Relaxed surfaces of GaClF2 (P-1)

Miller indices refer to the conventional cell with roughly a = 7.3 Å, b = 7.3 Å, c = 11.1 Å, alpha = 80.6°, beta = 81.0°, gamma = 89.8°. A slab's termination, or an adsorbate's site, needn't be the most stable one. Unless it was free, the lattice is the bulk crystal's, which may come from another functional.

A (001) slab (8 Cl, 16 F and 8 Ga atoms), relaxed in r2SCAN+rVV10:
32
Lattice="7.2657 0 0 -0.0105 7.287 0 0 0 22.2409" pbc="T T F"
Cl 7.235 0.342 6.706
Cl 3.592 7.187 6.725
Cl 3.597 3.534 7.695
Cl 7.231 3.997 7.686
Ga 7.233 1.927 8.073
Ga 3.595 5.603 8.095
F 1.33 1.568 9.321
F 5.87 1.568 9.32
F 2.234 5.974 9.342
F 4.957 5.974 9.341
F 7.228 5.386 10.622
F 3.601 1.502 10.729
F 2.071 3.718 10.725
F 5.124 3.717 10.726
Ga 1.784 1.897 11.12
Ga 5.417 1.897 11.12
Ga 1.779 5.541 11.12
Ga 5.412 5.541 11.12
F 1.497 0.077 11.516
F 5.709 0.077 11.515
F 7.233 2.292 11.512
F 3.595 5.695 11.619
F 2.238 2.227 12.92
F 4.964 2.226 12.921
F 1.324 5.107 12.899
F 5.867 5.108 12.9
Ga 7.228 5.478 14.146
Ga 3.601 1.868 14.168
Cl 7.237 0.261 14.546
Cl 3.593 7.085 14.555
Cl 3.599 3.452 15.535
Cl 7.231 3.895 15.516

A (001) slab (16 Cl, 32 F and 16 Ga atoms), relaxed in r2SCAN+rVV10 with the first 44 atoms held:
64
Lattice="7.2657 0 0 -0.0105 7.287 0 0 0 33.0111" pbc="T T F"
F 7.228 5.372 10.608
F 3.601 1.514 10.723
F 2.074 3.718 10.729
F 5.121 3.718 10.732
Ga 1.784 1.897 11.12
Ga 5.417 1.897 11.12
Ga 1.779 5.541 11.12
Ga 5.412 5.541 11.12
F 1.494 0.076 11.512
F 5.713 0.077 11.509
F 7.233 2.281 11.518
F 3.595 5.71 11.633
F 2.235 2.204 12.925
F 4.967 2.203 12.925
F 1.325 5.105 12.899
F 5.865 5.111 12.9
Ga 3.601 2.097 14.216
Ga 7.229 5.269 14.191
Cl 7.237 7.263 14.847
Cl 3.607 0.143 14.975
Cl 3.598 3.932 15.231
Cl 7.221 3.468 15.271
Cl 5.391 5.867 17.74
Cl 1.749 5.403 17.78
Cl 1.751 1.905 18.036
Cl 5.376 2.072 18.164
Ga 5.384 4.066 18.821
Ga 1.746 7.238 18.795
F 4.022 4.23 20.112
F 6.748 4.224 20.111
F 0.38 7.132 20.086
F 3.112 7.131 20.086
F 1.752 3.625 21.378
F 3.864 1.972 21.5
F 6.911 1.971 21.502
F 5.379 7.054 21.493
Ga 3.574 0.151 21.891
Ga 7.206 0.151 21.891
Ga 3.568 3.794 21.891
Ga 7.201 3.794 21.891
F 1.757 0.534 22.288
F 0.226 5.617 22.279
F 3.273 5.617 22.282
F 5.384 3.963 22.403
Cl 7.235 0.342 6.706
Cl 3.592 7.187 6.725
Cl 3.597 3.534 7.695
Cl 7.231 3.997 7.686
Ga 7.233 1.927 8.073
Ga 3.595 5.603 8.095
F 1.33 1.568 9.321
F 5.87 1.568 9.32
F 2.234 5.974 9.342
F 4.957 5.974 9.341
F 4.028 0.48 23.69
F 6.753 0.48 23.691
F 0.39 3.361 23.67
F 3.113 3.361 23.67
Ga 5.39 0.121 24.938
Ga 1.752 3.732 24.916
Cl 5.382 5.338 25.325
Cl 1.75 5.801 25.316
Cl 5.389 1.706 26.305
Cl 1.755 2.148 26.286
